Relaxed surfaces of Ag2Al2Se3S (C2)

Miller indices refer to the conventional cell with roughly a = 12.4 Å, b = 6.0 Å, c = 6.0 Å, beta = 118.0°. A slab's termination, or an adsorbate's site, needn't be the most stable one. Unless it was free, the lattice is the bulk crystal's, which may come from another functional.

A (11-1) slab (6 Ag, 6 Al, 3 S and 9 Se atoms), relaxed in r2SCAN with the first 8 atoms held:
24
Lattice="6.8043 0 0 -1.6709 6.6369 0 0 0 25.2837" pbc="T T F"
Se -0.402 4.04 11.395
Al 4.141 3.277 11.535
Ag 1.553 0.065 11.701
Se 4.07 0.889 11.676
Se 3.159 4.197 13.515
Ag 0.72 3.083 13.594
Al 3.324 6.581 13.668
S 0.358 0.58 13.889
Se 3.879 0.695 6.805
Se -0.058 4.18 7.462
Al 0.443 6.442 7.946
Ag 4.417 2.925 7.971
Ag 3.036 6.615 9.168
Se 0.543 0.873 9.352
Al 0.827 3.265 9.47
S 2.967 4.008 9.731
Se 3.743 0.714 15.548
Al -0.173 6.518 15.739
Se -0.388 4.121 15.853
Ag 3.766 3.391 16.066
Al 1.157 3.077 17.3
Ag 3.503 6.109 17.373
Se 0.666 0.805 17.768
S 2.837 3.936 18.327

A (100) slab (6 Ag, 6 Al, 3 S and 9 Se atoms), relaxed in r2SCAN:
24
Lattice="5.8832 0 0 0 5.9823 0 0 0 30.6315" pbc="T T F"
Se 2.639 4.123 6.953
Ag 3.009 5.95 8.587
Al 1.781 3.393 8.89
Se 5.602 4.212 9.697
S 2.743 1.792 10.168
Ag 1.374 5.638 11.136
Al 4.417 2.872 11.277
Se 5.724 1.373 12.59
Se 3.15 4.387 12.663
Al 4.402 5.931 13.992
Ag 1.306 3.021 14.057
Se 2.896 1.25 15.316
S 5.837 4.765 15.316
Ag 4.485 3.021 16.575
Al 1.389 5.931 16.639
Se 0.067 1.373 18.042
Se 2.641 4.387 17.968
Al 1.374 2.872 19.355
Ag 4.417 5.638 19.495
S 3.048 1.792 20.464
Se 0.189 4.212 20.935
Al 4.01 3.393 21.741
Ag 2.782 5.95 22.044
Se 3.152 4.123 23.679

A (110) slab (8 Ag, 8 Al, 4 S and 12 Se atoms), relaxed in r2SCAN with the first 12 atoms held:
32
Lattice="5.8832 0 0 -2.8955 6.1575 0 0 0 34.3892" pbc="T T F"
Ag 1.603 1.804 13.641
S 2.942 3.754 14.583
Al 1.507 5.475 14.947
Se -0.22 1.261 15.549
Al 4.376 3.155 16.236
Se 0 4.948 16.731
Ag 1.292 0.733 17.658
Se 3.115 2.64 18.205
Ag 1.603 4.71 18.87
S -0.046 0.503 19.812
Al 4.402 2.224 20.176
Se -0.22 4.167 20.778
Se 0.61 3.107 7.456
Ag 4.514 1.803 8.1
Ag -1.047 4.624 8.754
S 2.817 0.779 9.415
Al 1.415 2.608 9.611
Se 2.728 4.528 10.308
Al 4.361 0.283 11.026
Se -0.005 2.069 11.498
Ag -1.637 3.996 12.407
Se 0.213 5.884 12.984
Al -1.513 6.059 21.462
Se 2.888 1.691 21.958
Ag 1.328 3.668 22.909
Se 3.124 5.576 23.437
Ag 4.223 1.236 24.24
S -0.177 3.255 24.909
Al -1.512 5.079 25.433
Al 1.717 2.851 25.99
Se 2.671 0.741 26.296
Se 2.821 4.517 27.11
